Relaxed crystal structures

Ba5Cd2Sb4O2 (C2/m), relaxed in PBE:
{"group": "C2/m", "cell": {"a": 17.413, "b": 4.945, "c": 12.395, "beta": 131.82}, "sites": [["Ba", "2a", 0, 0, 0], ["Ba", "4i", 0.0238, 0, 0.7028], ["Ba", "4i", 0.3044, 0, 0.6582], ["Cd", "4i", 0.2618, 0, 0.1249], ["Sb", "4i", 0.3648, 0, 0.0093], ["Sb", "4i", 0.3929, 0, 0.4345], ["O", "4i", 0.1222, 0, 0.2972]]}

Ba4Bi2O (I4/mmm), relaxed in PBE:
{"group": "I4/mmm", "cell": {"a": 5.329, "c": 18.721}, "sites": [["O", "2a", 0, 0, 0], ["Ba", "4c", 0, 0.5, 0], ["Ba", "4e", 0, 0, 0.1701], ["Bi", "4e", 0, 0, 0.3616]]}

Ba4Bi2O (I4mm), relaxed in PBE:
{"group": "I4mm", "cell": {"a": 5.306, "c": 19.045}, "sites": [["O", "2a", 0, 0, 0.02], ["Ba", "4b", 0, 0.5, -0.0014], ["Ba", "2a", 0, 0, 0.1601], ["Ba", "2a", 0, 0, 0.8155], ["Bi", "2a", 0, 0, 0.3594], ["Bi", "2a", 0, 0, 0.6332]]}

NaBa2O (Cmme), relaxed in PBE:
{"group": "Cmme", "cell": {"a": 6.59, "b": 15.384, "c": 7.029}, "sites": [["O", "4a", 0.25, 0, 0], ["Ba", "8m", 0, 0.0863, 0.1907], ["Na", "4g", 0, 0.25, 0.6825]]}

Ba2O (Ibam), relaxed in PBE:
{"group": "Ibam", "cell": {"a": 13.205, "b": 6.861, "c": 6.537}, "sites": [["O", "4a", 0, 0, 0.25], ["Ba", "8j", 0.1009, 0.1971, 0]]}

KBa2O (Cmme), relaxed in PBE:
{"group": "Cmme", "cell": {"a": 6.524, "b": 19.567, "c": 6.88}, "sites": [["O", "4a", 0.25, 0, 0], ["Ba", "8m", 0, 0.0676, 0.1981], ["K", "4g", 0, 0.25, 0.7347]]}

Ba2TlO (I4/mcm), relaxed in PBE:
{"group": "I4/mcm", "cell": {"a": 9.414, "c": 6.546}, "sites": [["Tl", "4a", 0, 0, 0.25], ["O", "4b", 0, 0.5, 0.25], ["Ba", "8h", 0.1421, 0.6421, 0]]}

Ba3TlO (Pm-3m), relaxed in PBE:
{"group": "Pm-3m", "cell": {"a": 5.528}, "sites": [["Tl", "1a", 0, 0, 0], ["O", "1b", 0.5, 0.5, 0.5], ["Ba", "3c", 0, 0.5, 0.5]]}

Ba3SnO (Imma), relaxed in PBE:
{"group": "Imma", "cell": {"a": 7.761, "b": 10.971, "c": 7.776}, "sites": [["Ba", "4e", 0, 0.25, 0.0306], ["Ba", "8g", 0.25, 0.5154, 0.25], ["Sn", "4e", 0, 0.25, 0.5007], ["O", "4a", 0, 0, 0]]}

KBa4Bi3O (I4/mcm), relaxed in PBE:
{"group": "I4/mcm", "cell": {"a": 9.102, "c": 16.929}, "sites": [["K", "4c", 0, 0, 0], ["Ba", "16l", 0.1541, 0.6541, 0.1557], ["Bi", "4a", 0, 0, 0.25], ["Bi", "8h", 0.3795, 0.8795, 0], ["O", "4b", 0, 0.5, 0.25]]}

Ba5Pb3O (I4/mcm), relaxed in PBE:
{"group": "I4/mcm", "cell": {"a": 9.193, "c": 17.144}, "sites": [["Ba", "4c", 0, 0, 0], ["Ba", "16l", 0.1528, 0.6528, 0.1596], ["Pb", "4a", 0, 0, 0.25], ["Pb", "8h", 0.3801, 0.8801, 0], ["O", "4b", 0, 0.5, 0.25]]}

Ba2BiO (I4/mcm), relaxed in PBE:
{"group": "I4/mcm", "cell": {"a": 8.93, "c": 6.813}, "sites": [["Bi", "4a", 0, 0, 0.25], ["O", "4b", 0, 0.5, 0.25], ["Ba", "8h", 0.148, 0.648, 0]]}

Ba2BiO (I4/m), relaxed in PBE:
{"group": "I4/m", "cell": {"a": 8.941, "c": 6.82}, "sites": [["Bi", "4e", 0, 0, 0.2342], ["O", "4d", 0, 0.5, 0.25], ["Ba", "8h", 0.1495, 0.6459, 0]]}
